Relaxed structures: amorphous Fe76Nb12Ni12

A learned potential made each cell by melting and quenching, and DFT then relaxed it at 0 K.

A cell of the glass, with its volume free (Fe76Nb12Ni12), relaxed in r2SCAN:
100
Lattice="10.8006 0 0 0 10.8006 0 0 0 10.8006" pbc="T T T"
Nb 3.386 2.317 0.127
Fe 9.563 9.419 0.052
Ni 4.076 4.909 0.262
Fe 1.193 9.352 0.299
Fe 9.862 2.856 0.404
Fe 4.908 7.109 0.697
Fe 7.322 8.069 0.679
Ni 5.776 3.085 0.832
Ni 2.05 7.042 1.141
Fe 8.356 4.687 1.212
Fe 0.346 4.939 1.207
Fe 7.24 10.651 1.196
Nb 9.806 7.136 1.308
Ni 4.77 0.639 1.363
Fe 3.418 9.141 1.366
Fe 7.765 2.19 1.512
Fe 1.187 2.528 1.685
Fe 2.218 0.316 1.85
Nb 10.166 0.473 1.89
Fe 2.636 4.585 1.936
Nb 5.727 8.91 2.544
Fe 5.153 4.514 2.575
Fe 7.244 6.534 2.597
Fe 0.562 8.912 2.553
Fe 8.517 9.171 2.582
Fe 9.705 3.142 2.699
Fe 3.972 6.665 2.868
Fe 5.936 1.793 3.148
Fe 9.654 5.402 3.208
Fe 1.303 6.521 3.272
Nb 3.193 2.359 3.515
Fe 2.872 8.65 3.545
Fe 7.442 3.966 3.592
Fe 0.933 4.145 3.567
Ni 4.082 10.701 3.609
Fe 8.584 1.305 3.734
Fe 9.819 7.621 3.844
Fe 0.403 1.774 3.958
Ni 1.483 10.529 4.104
Fe 6.785 10.601 4.24
Fe 3.189 4.778 4.495
Fe 9.835 10.023 4.486
Fe 5.737 6.139 4.616
Fe 5.357 3.516 4.847
Fe 7.548 8.394 4.836
Ni 8.313 6.168 4.947
Fe 5.106 8.699 4.88
Fe 9.501 3.765 5.166
Fe 3.427 6.962 5.302
Fe 4.86 1.167 5.433
Fe 0.227 5.716 5.402
Nb 1.152 8.236 5.353
Fe 7.362 2.018 5.585
Fe 2.245 1.138 5.741
Fe 1.294 3.309 5.69
Fe 7.11 4.62 6.058
Fe 9.706 7.938 6.183
Nb 10.061 1.564 6.324
Nb 3.319 9.711 6.312
Fe 3.578 2.943 6.4
Ni 0.521 10.25 6.597
Fe 4.748 5.087 6.718
Fe 8.656 10.088 6.65
Ni 2.346 5.264 6.88
Nb 6.106 10.485 6.913
Fe 5.275 7.568 6.968
Fe 9.181 5.787 7.189
Fe 7.608 7.712 7.286
Fe 5.978 2.768 7.386
Fe 8.55 3.496 7.52
Fe 0.349 4.126 7.677
Fe 0.631 6.727 7.744
Fe 2.994 7.451 7.66
Fe 7.904 1.246 8.07
Fe 4.152 1.282 8.215
Nb 1.677 1.509 8.178
Fe 6.9 5.339 8.33
Fe 9.834 8.455 8.432
Fe 3.007 3.81 8.598
Fe 1.529 9.333 8.644
Fe 4.509 9.444 8.578
Fe 10.127 10.759 8.636
Fe 10.045 2.324 8.927
Fe 4.401 5.89 8.955
Fe 5.966 7.578 9.331
Nb 7.557 9.667 9.264
Ni 5.227 3.593 9.389
Nb 9.754 4.977 9.633
Fe 8.409 7.02 9.657
Fe 7.622 3.16 9.826
Fe 1.935 5.665 9.757
Fe 5.97 1.046 9.908
Fe 3.147 7.999 9.985
Ni 0.379 7.372 10.059
Fe 3.204 10.697 10.127
Fe 1.171 3.417 10.153
Fe 8.718 0.909 10.393
Fe 0.718 0.898 10.522
Fe 6.507 5.468 10.709
Ni 5.368 9.513 10.783

A cell of the glass, with its volume free (Fe76Nb12Ni12), relaxed in r2SCAN:
100
Lattice="10.7996 0 0 0 10.7996 0 0 0 10.7996" pbc="T T T"
Fe 3.164 3.851 0.126
Fe 7.273 5.33 0.196
Ni 4.041 8.1 0.511
Fe 2.153 9.927 0.542
Fe 4.8 5.757 0.56
Nb 6.662 0.892 0.81
Fe 5.531 3.501 0.926
Fe 9.326 1.208 1.026
Fe 0.52 5.07 0.987
Fe 6.47 7.512 0.977
Ni 2.696 5.977 1.405
Nb 8.945 7.572 1.419
Fe 1.095 1.18 1.503
Fe 10.692 9.656 1.456
Nb 3.715 1.413 1.758
Fe 7.731 3.28 1.785
Ni 5.998 9.546 1.754
Fe 9.162 5.089 1.98
Fe 10.416 2.984 2.275
Fe 1.942 3.731 2.289
Fe 2.152 8.181 2.254
Fe 8.413 10.047 2.365
Fe 6.702 5.82 2.518
Fe 3.915 9.693 2.486
Fe 4.28 4.331 2.729
Fe 0.281 6.826 2.67
Fe 4.597 7.091 2.69
Ni 5.815 2.171 2.994
Fe 1.667 10.375 3.091
Fe 8.096 1.447 3.284
Fe 10.407 0.746 3.432
Ni 7.239 8.324 3.526
Fe 2.443 6.199 3.74
Fe 2.174 1.893 3.762
Fe 10.314 8.844 3.812
Fe 8.921 6.341 3.876
Fe 6.044 10.739 3.863
Fe 0.249 4.756 3.953
Ni 9.064 3.346 4.14
Fe 6.793 4.133 4.059
Fe 3.462 0.1 4.64
Fe 1.81 8.548 4.655
Ni 2.548 4.077 4.754
Fe 4.592 5.545 4.772
Nb 4.525 8.413 4.831
Fe 4.641 2.788 4.93
Fe 6.714 6.543 4.986
Fe 0.445 2.598 5.118
Nb 8.761 10.409 5.107
Fe 7.014 2.188 5.402
Fe 0.201 6.66 5.396
Fe 0.98 0.135 5.567
Fe 8.802 7.775 5.695
Fe 6.697 8.975 5.931
Nb 8.823 4.886 6.082
Fe 5.246 0.243 6.184
Fe 2.576 6.679 6.168
Fe 2.761 1.988 6.321
Fe 9.406 2.05 6.414
Fe 6.182 4.556 6.41
Fe 0.088 8.73 6.585
Fe 2.923 9.294 6.724
Fe 3.765 4.449 6.796
Nb 1.05 4.453 6.922
Ni 7.508 0.545 7.015
Fe 4.819 6.847 6.988
Fe 5.146 2.376 7.417
Fe 7.162 6.892 7.373
Ni 10.133 10.747 7.496
Ni 7.471 2.954 7.677
Fe 9.712 6.668 7.786
Fe 0.85 1.712 7.912
Fe 5.325 9.182 7.852
Nb 8.247 9.177 8.013
Fe 3.62 0.458 8.106
Fe 1.229 7.245 8.121
Fe 9.855 3.767 8.328
Fe 1.488 9.882 8.548
Fe 2.856 3.085 8.578
Fe 7.899 5.078 8.713
Ni 3.199 5.83 8.814
Fe 6.209 0.534 8.915
Fe 3.404 8.325 8.995
Nb 8.939 1.36 9.143
Nb 5.314 4.491 9.051
Fe 1.057 4.97 9.373
Fe 5.589 7.034 9.392
Fe 10.269 8.571 9.435
Fe 7.972 7.407 9.737
Fe 4.67 2.01 9.959
Fe 2.398 1.125 10.059
Fe 7.128 2.851 10.063
Fe 9.87 6.068 10.12
Fe 6.356 9.242 10.123
Fe 0.086 0.113 10.177
Fe 4.337 10.394 10.449
Nb 0.606 2.744 10.46
Fe 9.217 3.781 10.723
Nb 1.384 7.485 10.685
Ni 8.579 9.882 10.69

A cell of the glass, with its volume free (Fe76Nb12Ni12), relaxed in r2SCAN:
100
Lattice="10.8005 0 0 0 10.8005 0 0 0 10.8005" pbc="T T T"
Fe 3.506 1.138 0.043
Fe 6.223 7.445 0.032
Ni 6.579 0.491 0.094
Fe 1.309 3.119 0.082
Fe 0.763 0.701 0.234
Ni 9.017 0.709 0.155
Fe 5.572 2.927 0.177
Ni 4.895 9.583 0.405
Fe 8.614 6.526 0.558
Fe 2.63 9.712 0.673
Fe 9.822 2.831 0.752
Ni 1.627 7.591 0.833
Fe 10.329 9.341 0.954
Ni 7.977 4.324 1.067
Fe 10.69 5.161 1.118
Nb 2.577 5.277 1.228
Fe 4.312 7.326 1.635
Fe 5.046 4.534 1.714
Fe 5.048 0.862 1.848
Fe 3.414 2.804 1.831
Fe 7.475 2.037 1.992
Fe 6.566 6.376 2.082
Fe 8.096 10.489 2.091
Fe 2.195 0.819 2.241
Fe 10.33 0.815 2.306
Fe 6.165 9.051 2.348
Fe 8.344 8.02 2.359
Fe 10.746 7.276 2.535
Fe 1.354 9.384 2.708
Fe 3.862 9.523 2.727
Nb 0.957 3.086 2.803
Fe 8.984 5.709 2.928
Ni 9.244 3.291 3.029
Fe 7.051 4.279 3.266
Fe 2.549 7.173 3.253
Fe 9.915 9.417 3.525
Fe 2.758 4.589 3.649
Fe 5.091 2.931 3.694
Fe 6.447 0.685 3.762
Fe 4.855 5.575 3.826
Fe 3.873 0.773 4.004
Fe 8.965 0.692 4.242
Ni 0.459 5.555 4.17
Fe 4.905 7.842 4.287
Ni 7.574 9.26 4.334
Fe 7.111 6.543 4.475
Nb 0.889 0.375 4.713
Fe 2.612 2.387 4.93
Fe 7.664 2.491 4.866
Fe 2.882 9.358 4.863
Fe 10.455 2.62 4.966
Fe 9.273 7.325 4.979
Fe 5.216 10.017 5.146
Fe 8.991 4.689 5.157
Nb 0.818 8.115 5.157
Fe 2.747 6.388 5.536
Fe 6.407 4.308 5.573
Fe 4.031 4.209 5.717
Fe 1.515 4.134 5.945
Fe 5.286 1.935 5.996
Fe 9.561 9.665 5.962
Fe 7.393 0.288 6.122
Fe 5.218 6.243 6.226
Fe 6.594 8.297 6.271
Fe 3.26 0.483 6.569
Fe 9.587 1.109 6.755
Ni 1.005 1.859 6.927
Nb 0.191 5.88 6.995
Nb 3.931 8.396 6.978
Ni 9.994 3.603 7.133
Fe 1.261 10.01 7.117
Nb 7.843 5.919 7.15
Fe 3.243 2.846 7.434
Fe 5.554 10.525 7.381
Nb 7.686 2.943 7.541
Fe 10.088 8.079 7.609
Fe 3.197 5.508 7.832
Fe 7.968 9.25 7.829
Fe 1.71 7.676 7.936
Fe 5.392 4.243 7.961
Fe 1.208 3.761 8.509
Fe 5.677 6.815 8.456
Fe 7.716 0.57 8.771
Nb 5.143 1.569 8.813
Fe 3.486 10.16 8.911
Nb 10.097 10.365 8.908
Fe 2.002 1.309 8.965
Fe 10.083 2.166 9.16
Ni 8.034 7.329 9.181
Fe 5.96 9.194 9.176
Fe 9.629 4.597 9.549
Fe 1.338 9.354 9.589
Fe 3.431 3.551 9.82
Fe 7.065 5.025 9.779
Ni 1.559 5.682 9.757
Nb 3.536 7.634 9.864
Nb 10.517 7.324 9.977
Fe 7.746 2.611 10.078
Fe 4.779 5.472 10.332
Fe 8.051 9.246 10.71

A cell of the glass, with its volume free (Fe76Nb12Ni12), relaxed in r2SCAN:
100
Lattice="10.7961 0 0 0 10.7961 0 0 0 10.7961" pbc="T T T"
Fe 1.275 7.992 0.194
Fe 0.255 5.612 0.425
Ni 3.48 9.538 0.489
Fe 10.325 3.324 0.838
Fe 9.396 7.35 0.906
Fe 6.748 1.337 1.021
Fe 2.524 5.916 0.988
Fe 7.138 7.848 0.984
Fe 4.95 6.461 1.211
Fe 1.448 10.375 1.412
Fe 9.645 0.951 1.493
Fe 3.349 3.697 1.645
Fe 5.692 9.859 1.606
Ni 4.139 1.143 1.791
Fe 8.119 3.232 1.833
Fe 5.639 3.359 1.941
Fe 1.479 1.878 2.049
Fe 7.06 5.562 1.996
Fe 3.173 7.869 2.082
Ni 10.36 9.211 2.109
Fe 8.113 9.842 2.053
Fe 1.108 4.321 2.348
Fe 9.484 5.232 2.433
Nb 0.543 6.975 2.785
Fe 10.189 2.777 3.14
Fe 3.741 9.919 3.098
Ni 8.403 7.494 3.154
Nb 5.839 7.977 3.399
Fe 4.844 5.352 3.524
Ni 2.549 5.584 3.62
Ni 1.505 9.24 3.584
Nb 8.058 1.334 3.719
Fe 0.044 0.39 3.805
Fe 5.603 0.531 3.783
Nb 3.818 2.802 3.957
Ni 6.306 3.106 4.126
Ni 8.504 4.059 4.236
Fe 7.461 9.74 4.335
Fe 1.357 2.797 4.451
Fe 3.21 7.807 4.539
Fe 9.844 8.81 4.478
Fe 7.026 5.764 4.596
Fe 2.642 0.511 4.656
Fe 0.084 4.85 4.667
Fe 9.303 6.55 5.311
Fe 0.937 7.221 5.29
Fe 9.722 2.336 5.436
Fe 5.03 6.795 5.723
Nb 4.738 9.621 5.835
Fe 5.019 4.235 5.907
Fe 1.013 9.502 5.884
Fe 9.459 10.643 5.946
Nb 2.622 5.154 6.021
Fe 0.795 1.159 6.15
Fe 5.115 1.574 6.135
Fe 7.195 0.462 6.221
Fe 7.252 3.051 6.315
Nb 7.526 8.288 6.284
Fe 2.92 2.415 6.412
Fe 9.208 4.419 6.598
Ni 0.738 3.567 6.788
Fe 6.711 5.552 7.005
Fe 3.031 7.673 7.015
Fe 2.638 10.68 7.109
Fe 0.224 6.05 7.172
Ni 9.943 8.387 7.213
Fe 9.442 1.892 7.756
Ni 4.3 5.711 7.944
Fe 5.481 7.727 7.908
Fe 8.669 6.29 8.004
Ni 0.158 10.605 8.009
Fe 5.427 3.634 8.232
Fe 6.221 9.975 8.16
Fe 8.598 10.376 8.208
Fe 4.03 1.278 8.395
Fe 1.464 1.843 8.429
Fe 1.265 8.436 8.377
Fe 3.02 3.6 8.495
Fe 7.888 3.973 8.588
Fe 3.902 9.44 8.631
Nb 6.765 1.559 8.735
Nb 10.459 4.03 9.064
Nb 1.902 5.893 9.07
Fe 7.934 8.207 9.224
Fe 10.267 7.036 9.451
Fe 1.933 10.295 9.622
Nb 6.383 6.084 9.699
Fe 3.652 7.37 9.895
Fe 5.608 8.65 10.222
Fe 5.039 0.214 10.311
Fe 8.707 2.207 10.277
Fe 4.188 4.846 10.294
Nb 10.071 9.627 10.331
Fe 0.245 1.332 10.36
Fe 4.681 2.574 10.485
Fe 7.504 10.278 10.497
Fe 6.688 3.718 10.641
Fe 2.703 1.384 10.696
Fe 1.764 3.601 10.664
Fe 8.686 5.115 10.763
